Relaxed structures: GaSc on amorphous HfO2

The learned potential PET-MAD made the oxide and the electrode by melting and quenching. DFT then relaxed the atoms toward forces of 0.1 eV/Å.

A periodic stack of oxide and electrode (Ga28Hf42O84Sc27), relaxed in r2SCAN:
181
Lattice="10.5 0 0 0 10.5 0 0 0 24.6028" pbc="T T T"
Hf 3.21 2.141 0.039
O 8.82 3.603 0.285
Hf 6.873 3.104 0.546
O 10.205 5.68 0.777
Hf 6.168 7.194 0.898
O 2.007 8.856 0.855
Hf 5.705 0.22 1.044
O 4.628 8.922 0.965
O 4.342 6.393 1.152
O 7.214 9.182 1.177
O 5.013 2.276 1.263
Hf 0.275 3.816 1.305
O 10.038 8.387 1.466
O 2.639 0.774 1.551
O 7.897 6.375 1.636
Hf 1.029 7.035 1.56
Hf 0.459 10.273 1.559
O 2.331 3.297 1.685
Hf 4.068 4.566 2.014
O 0.172 1.856 2.078
O 7.406 1.91 2.321
O 6.113 4.245 2.309
Hf 3.35 9.362 2.626
O 1.128 5.257 2.676
O 9.239 10.338 2.738
Hf 8.395 8.373 2.769
O 5.026 0.315 2.978
O 2.371 7.608 2.996
O 6.454 7.377 3.222
Hf 2.14 1.884 3.365
O 9.01 4.016 3.438
O 1.48 10.165 3.393
Hf 9.132 1.76 3.588
Hf 7.415 5.43 3.616
Hf 5.848 2.203 3.661
O 3.866 3.028 3.659
O 3.926 5.575 3.721
O 9.382 6.727 3.855
O 0.679 2.919 4.299
Hf 0.237 4.866 4.433
O 4.226 8.658 4.403
O 7.953 8.925 4.661
O 6.273 4.049 4.802
O 7.512 1.636 4.922
Hf 2.975 7.066 4.902
O 2.628 0.908 5.083
O 9.91 0.707 5.168
O 1.177 8.001 5.319
Hf 4.232 4.296 5.409
Hf 6.046 8.048 5.366
O 2.091 5.216 5.461
O 7.373 6.386 5.451
Hf 0.995 9.966 5.545
O 5.021 2.109 5.65
O 4.738 6.32 5.938
Hf 9.12 7.322 5.976
O 5.973 10.078 6.135
O 10.079 5.517 6.222
Hf 8.186 10.45 6.186
Hf 4.103 0.48 6.465
O 9.854 9.181 6.661
Sc 6.616 2.741 6.802
O 7.532 8.401 7.07
O 2.042 10.363 7.285
Sc 1.311 5.582 7.449
Sc 4.683 6.238 8.031
Ga 3.513 3.594 8.081
Sc 6.099 9.432 8.294
Sc 2.646 8.768 8.509
Sc 1.575 1.474 8.6
Ga 8.33 0.967 8.662
Sc 9.11 8.626 8.729
Ga 4.781 1.424 8.979
Sc 8.439 5.335 9.304
Ga 5.949 4.026 9.36
Ga 0.984 4.171 9.732
Ga 2.591 6.303 9.947
Ga 9.378 2.701 10.133
Ga 6.485 7.219 10.087
Ga 0.156 6.825 10.285
Ga 1.884 10.26 10.662
Ga 7.241 9.632 10.831
Sc 3.764 3.247 10.941
Sc 6.852 1.92 11.069
Sc 9.753 0.109 11.22
Sc 4.534 10.075 11.158
Ga 1.109 2.298 11.397
Ga 9.385 4.673 11.893
Ga 3.946 6.165 11.974
Sc 8.704 7.413 12.173
Sc 6.506 5.033 12.296
Sc 1.675 8.106 12.374
Ga 5.831 7.901 12.574
Ga 4.874 1.687 13.014
Sc 1.658 4.726 13.014
Sc 2.093 0.785 13.328
Sc 9.555 2.188 13.409
Sc 7.357 10.179 13.565
Ga 10.167 9.827 13.81
Ga 4.312 4.025 14.241
Ga 4.525 9.847 14.174
Ga 6.943 2.859 14.254
Ga 6.983 6.904 14.64
Sc 3.953 6.995 14.571
Sc 9.265 5.059 14.728
Ga 1.099 6.728 15.123
Ga 9.218 7.909 15.127
Ga 0.848 3.076 15.32
Ga 2.254 9.284 15.304
Ga 0.577 0.628 15.816
Sc 3.695 1.664 15.81
Ga 6.44 0.938 15.935
Sc 6.344 4.785 16.332
Sc 2.563 4.801 16.475
Sc 5.714 8.934 16.655
Sc 8.686 2.576 16.843
Ga 2.861 7.512 17.098
Sc 9.321 9.587 17.299
O 3.002 1.285 17.643
O 7.052 3.308 17.688
Hf 8.568 6.71 17.729
O 7.475 8.527 17.859
Hf 1.273 2.32 18.11
O 6.767 5.814 18.262
O 1.929 4.267 18.413
O 10.128 8.005 18.526
O 5.313 9.864 18.501
O 9.821 2.32 18.681
Hf 1.123 6.373 19.016
Hf 4.304 1.009 19.099
O 4.681 3.093 19.121
O 9.605 5.614 19.228
Hf 6.389 4.199 19.352
O 8.954 10.259 19.433
Hf 6.911 9.422 19.596
O 3.158 6.106 19.743
O 3.114 9.827 19.886
O 2.363 2.04 20.009
Hf 3.196 4.101 20.2
Hf 8.805 1.633 20.343
O 6.804 0.905 20.352
O 7.904 3.501 20.416
O 8.152 8.029 20.526
O 1.257 7.798 20.556
Hf 3.417 7.897 20.623
Hf 10.072 8.923 20.629
O 5.501 8.127 20.657
O 5.18 4.848 20.949
O 1.151 4.985 20.878
Hf 9.461 4.789 21.051
O 0.456 0.326 21.281
O 4.452 1.142 21.296
Hf 2.572 0.39 21.494
O 10.078 2.914 21.514
O 7.775 5.675 22.083
Hf 6.908 7.53 22.064
O 3.147 3.762 22.193
O 8.563 0.991 22.349
Hf 6.128 1.095 22.449
O 3.267 6.398 22.418
O 3.06 9.037 22.432
O 9.583 8.832 22.549
O 6.745 9.576 22.629
O 10.158 5.521 22.831
Hf 4.981 4.863 22.95
Hf 1.684 5.079 22.878
Hf 0.019 1.62 22.964
O 6.048 3.028 23.142
O 1.988 1.161 23.299
O 5.34 7.126 23.454
Hf 8.391 9.707 23.845
O 4.608 0.702 23.939
O 0.971 3.357 24.039
O 7.83 7.574 23.97
Hf 3.38 7.832 24.027
Hf 8.595 5.664 24.192
O 7.142 1.037 24.442
O 1.907 6.481 24.447
O 10.001 0.359 24.482
O 3.814 4.161 24.492
O 6.548 5.114 24.46

A periodic stack of oxide and electrode (Ga28Hf42O84Sc27), relaxed in r2SCAN:
181
Lattice="10.5 0 0 0 10.5 0 0 0 24.681" pbc="T T T"
O 4.576 9.473 0.139
O 9.353 7.285 0.211
O 7.188 9.048 0.195
Hf 0.763 3.883 0.324
Hf 1.178 0.173 0.404
O 9.591 10.191 0.436
Hf 7.475 3.736 0.543
Hf 4.712 5.68 0.59
O 6.893 5.653 0.558
Hf 0.975 7.143 0.719
O 3.106 7.167 0.705
O 5.471 1.303 1.107
Hf 3.836 2.701 1.08
Hf 7.442 7.456 1.289
O 5.482 7.264 1.8
O 2.473 9.914 1.823
Hf 9.182 1.339 1.87
O 1.971 3.072 1.851
O 9.933 3.274 1.927
O 0.552 5.555 1.923
Hf 4.064 8.704 2.047
O 4.535 4.452 2.165
O 0.51 0.647 2.341
O 7.411 2.844 2.381
O 0.536 8.124 2.423
O 8.425 8.078 2.845
O 7.798 0.223 2.922
Hf 6.006 1.294 3.139
O 4.126 2.146 3.083
O 5.016 9.968 3.19
Hf 0.798 3.451 3.509
O 7.651 5.566 3.453
Hf 9.908 6.685 3.48
Hf 1.34 9.64 3.569
O 3.158 8.116 3.796
O 9.456 2.15 3.961
Hf 4.279 3.926 4.156
Hf 8.152 3.679 4.333
O 2.411 4.697 4.252
O 9.999 4.789 4.439
Hf 8.012 9.379 4.532
O 10.107 10.005 4.514
O 6.186 2.984 4.592
O 0.831 7.098 4.828
O 4.869 5.725 4.877
O 1.25 2.172 4.966
O 6.274 8.319 4.951
O 2.624 10.349 5.024
O 6.235 0.389 5.086
Hf 6.804 6.388 5.083
O 8.731 7.415 5.173
Hf 4.52 9.482 5.237
Hf 2.712 6.518 5.254
Hf 9.839 1.177 5.766
O 4.041 2.815 5.937
O 7.829 4.955 6.042
O 8.255 2.448 6.184
O 3.842 7.908 6.331
O 8.479 10.226 6.339
Hf 2.587 1.464 6.39
Sc 9.938 6.195 6.411
Hf 5.808 1.865 6.48
O 4.379 0.337 6.89
O 0.706 1.13 7.205
Sc 8.088 3.796 7.76
Ga 1.738 5.288 7.766
Sc 8.76 9.204 8.037
Sc 3.837 7.335 8.233
Ga 0.534 7.659 8.411
Ga 8.443 6.554 8.745
Sc 0.924 2.106 8.961
Sc 3.756 3.893 8.984
Ga 6.054 2.438 9.123
Sc 4.052 0.49 9.21
Ga 6.508 7.997 9.361
Ga 2.279 8.858 9.908
Sc 10.14 4.917 10
Ga 9.48 0.445 10.114
Ga 8.294 2.699 10.433
Ga 2.082 6.271 10.401
Sc 6.794 5.189 10.597
Sc 6.973 10.479 10.731
Sc 9.792 8.229 10.956
Ga 1.181 0.173 11.134
Ga 2.509 2.943 11.233
Sc 4.557 7.613 11.204
Sc 5.345 2.467 11.884
Ga 4.128 4.967 11.873
Ga 0.125 2.77 12.01
Ga 7.208 8.038 12.198
Ga 4.49 10.327 12.157
Ga 8.72 5.936 12.46
Sc 0.996 5.493 12.971
Sc 2.2 8.864 13.049
Sc 9.556 0.107 13.123
Sc 8.207 3.304 13.225
Ga 2.238 1.119 13.255
Ga 6.835 0.667 13.62
Ga 10.103 7.82 13.632
Ga 5.086 8.387 13.785
Sc 6.162 5.615 13.894
Ga 3.463 6.422 13.962
Sc 3.16 3.486 14.166
Ga 5.775 2.754 14.721
Ga 10.48 2.77 14.693
Sc 4.319 0.364 15.018
Sc 9.239 5.802 15.377
Sc 1.411 7.441 15.616
Ga 6.71 9.152 15.579
Ga 1.415 4.688 15.809
Ga 9.581 9.124 15.774
Sc 1.118 0.446 15.931
Sc 8.111 1.099 16.137
Ga 7.487 3.941 16.117
Sc 4.281 7.744 16.442
Ga 6.675 6.466 16.613
Sc 4.5 3.877 16.892
Sc 10.077 3.34 17.426
O 2.304 7.421 17.505
O 1.522 0.259 17.947
O 4.236 2.214 18.106
O 7.473 0.762 18.19
Hf 7.241 9.205 18.348
O 3.834 5.145 18.444
O 9.093 8.328 18.358
Hf 0.758 8.767 18.406
Hf 1.885 5.577 18.503
O 1.378 3.34 18.746
O 6.408 3.753 18.94
Hf 2.488 1.641 18.96
Hf 5.691 5.706 18.982
O 5.467 10.059 19.095
Hf 5.891 1.663 19.166
O 9.386 3.561 19.299
O 0.479 6.855 19.284
O 2.353 9.048 19.898
O 4.917 7.438 19.977
O 7.536 6.015 20.133
Hf 9.161 7.408 20.192
O 10.351 9.263 20.21
O 3.987 1.076 20.413
O 7.421 8.476 20.37
Hf 7.902 3.99 20.534
Hf 4.224 9.358 20.47
O 1.869 5.001 20.646
Hf 0.452 3.514 20.735
O 1.559 1.744 20.823
O 6.6 2.362 20.986
O 5.532 5.08 21.175
O 9.634 5.23 21.309
O 9.274 2.608 21.618
Hf 6.139 7.037 21.628
Hf 1.135 8.956 21.679
O 3.669 3.516 22.138
O 2.374 7.288 22.179
O 9.985 7.74 22.218
O 5.174 8.807 22.233
Hf 2.999 1.608 22.324
O 2.905 9.971 22.29
Hf 5.642 3.443 22.425
Hf 2.462 5.193 22.553
O 1.178 3.534 22.791
O 7.484 4.338 22.76
O 0.019 10.383 22.761
O 7.788 10.491 22.847
O 7.666 7.222 22.929
O 5.034 1.421 22.966
Hf 9.253 1.42 23.126
Hf 9.147 5.808 23.147
O 4.652 6.461 23.318
Hf 3.583 8.291 23.511
Hf 8.908 8.968 23.589
O 0.794 5.784 23.835
Hf 6.103 0.228 24.179
O 1.484 8.805 24.2
O 2.676 1.471 24.387
O 5.468 3.691 24.522
O 9.271 4.33 24.501
O 7.834 1.782 24.646
O 0.063 1.927 24.632
O 2.981 4.482 24.628

A periodic stack of oxide and electrode (Ga28Hf42O84Sc27), relaxed in r2SCAN:
181
Lattice="10.5 0 0 0 10.5 0 0 0 25.175" pbc="T T T"
Hf 0.533 1.916 0.037
Hf 3.303 9.581 0.034
Hf 8.138 4.793 0.302
Hf 6.105 2.021 0.375
Hf 8.758 9.477 0.424
Hf 5.584 7.08 0.501
O 2.06 0.691 0.614
O 1.353 5.575 0.804
O 2.194 8.137 0.999
O 7.083 8.461 1.019
O 4.694 0.633 1.141
O 7.3 0.488 1.233
O 2.117 3.261 1.21
O 9.912 7.867 1.151
O 4.68 3.297 1.258
O 7.563 2.979 1.388
O 4.591 8.623 1.526
O 6.703 5.557 1.669
O 10.324 2.478 1.852
O 4.106 6.233 1.94
Hf 3.248 1.766 2.023
O 9.351 5.048 1.959
O 9.518 10.11 2.187
Hf 0.757 4.425 2.388
Hf 6.115 9.748 2.534
Hf 8.59 1.562 2.59
Hf 4.735 4.573 2.857
Hf 3.125 7.96 2.876
Hf 10.179 8.176 3.119
O 1.09 6.549 3.283
O 1.495 9.131 3.353
Hf 7.96 5.185 3.538
O 2.067 1.335 3.579
O 2.794 4.493 3.586
O 6.746 1.01 3.678
O 4.409 2.566 3.825
O 8.437 3.249 3.849
O 7.391 9.001 3.819
O 4.463 9.311 3.843
O 8.985 6.825 4.081
O 6.009 5.198 4.235
O 9.535 0.978 4.439
O 0.547 3.977 4.482
Hf 0.98 10.468 4.808
O 3.321 7.21 4.851
Hf 2.489 2.807 5.012
Hf 1.898 5.856 5.05
O 9.961 9.065 5.037
Hf 5.73 1.79 5.393
Hf 7.985 10.11 5.37
Hf 9.45 2.771 5.579
O 8.242 5.053 5.619
O 0.984 1.742 5.934
Hf 4.418 8.836 5.897
O 2.495 9.772 5.93
O 5.868 10.298 5.922
O 7.759 1.679 6.089
Hf 9.127 6.96 6.23
O 3.749 1.822 6.301
O 5.648 3.544 6.382
O 2.573 4.413 6.375
O 0.557 6.429 6.37
O 5.65 7.333 6.444
Hf 6.349 5.444 6.475
O 8.093 8.658 6.769
Sc 2.538 0.544 7.568
Sc 0.75 4.746 7.747
Sc 4.027 3.49 7.763
Sc 6.921 7.934 8.37
Ga 8.524 5.446 8.593
Ga 4.417 9.35 9.045
Ga 5.625 5.439 9.204
Ga 0.475 0.141 9.276
Ga 1.639 2.658 9.352
Sc 9.083 2.507 9.494
Ga 8.645 10.034 9.577
Ga 3.976 1.409 9.782
Ga 6.264 2.969 10.027
Ga 9.496 7.262 10.1
Sc 1.789 8.165 10.141
Sc 0.623 4.93 10.667
Sc 6.312 0.231 10.84
Sc 3.803 4.075 10.923
Sc 7.652 5.279 11.315
Sc 5.069 7.442 11.304
Ga 3.639 9.783 11.596
Sc 1.442 1.252 11.834
Ga 10.254 9.283 11.771
Ga 8.759 0.896 12.146
Ga 7.698 8.162 12.074
Ga 9.732 3.313 12.28
Ga 2.517 6.241 12.259
Ga 4.331 1.694 12.462
Ga 5.264 5.096 13.053
Sc 10.215 6.65 13.072
Sc 6.818 2.687 13.296
Sc 1.824 8.822 13.634
Sc 2.704 3.712 13.842
Sc 5.487 9.879 13.9
Ga 4.316 7.303 14.205
Sc 8.997 9.399 14.269
Ga 8.883 4.554 14.439
Ga 2.788 0.777 14.481
Sc 7.045 6.693 14.481
Sc 10.176 1.928 14.633
Ga 2.055 6.42 15.027
Ga 7.41 0.677 15.463
Ga 5.492 4.23 15.519
Ga 7.714 2.939 16.029
Ga 0.475 4.515 15.996
Ga 0.762 10.207 16.025
Ga 1.95 2.228 16.372
Sc 10.407 7.435 16.404
Sc 4.796 1.555 16.529
Sc 3.441 8.724 16.543
Sc 6.775 8.922 16.851
Sc 3.188 4.668 16.967
Ga 5.273 6.582 17.244
Sc 7.543 5.007 17.637
Sc 9.323 1.545 18.017
O 0.134 7.977 18.348
O 4.661 1.205 18.64
O 3.031 9.127 18.565
O 0.909 1.581 18.74
Hf 1.103 9.793 18.773
O 3.465 4.076 18.93
O 6.908 8.94 19.014
O 7.591 1.072 19.194
Hf 2.819 2.201 19.268
O 6.853 3.892 19.314
O 8.714 5.797 19.255
Hf 4.811 9.418 19.433
O 9.479 2.912 19.594
O 9.826 10.472 19.642
Hf 6.978 7.026 19.78
Hf 3.696 5.823 19.885
Hf 6.075 2.128 19.965
O 1.793 6.1 20.07
Hf 0.032 6.962 20.05
O 5.04 7.419 20.055
O 2.099 0.429 20.393
Hf 8.046 9.999 20.527
Hf 8.425 4.228 20.63
Hf 0.154 1.651 20.816
O 8.717 7.973 20.769
O 6.05 0.145 20.902
O 0.929 8.572 20.878
O 4.236 2.184 20.979
O 1.741 2.979 21.008
O 3.971 9.249 21.447
O 4.43 5.064 21.522
O 7.103 5.827 21.611
O 7.037 2.994 21.724
O 9.783 5.775 21.707
O 8.876 0.761 21.879
Hf 2.091 9.662 22.044
O 9.668 3.178 22.066
Hf 2.959 2.203 22.513
O 7.125 8.808 22.509
O 1.163 0.954 22.683
Hf 8.37 7.218 22.803
Hf 5.448 9.914 22.777
Hf 5.686 4.819 22.98
Hf 8.276 2.064 23.247
Hf 0.139 4.623 23.178
O 3.659 0.412 23.434
O 1.742 5.842 23.574
O 4.174 3.373 23.668
O 6.538 0.967 23.797
O 1.896 8.767 23.849
O 1.594 3.246 23.891
O 9.55 8.449 23.921
O 7.031 6.275 24.217
O 4.891 8.607 24.244
O 6.896 3.575 24.25
O 9.575 5.922 24.304
O 4.542 5.766 24.449
O 9.538 3.397 24.534
O 9.4 0.81 24.713
Hf 2.88 4.65 24.872
Hf 0.788 7.331 24.883
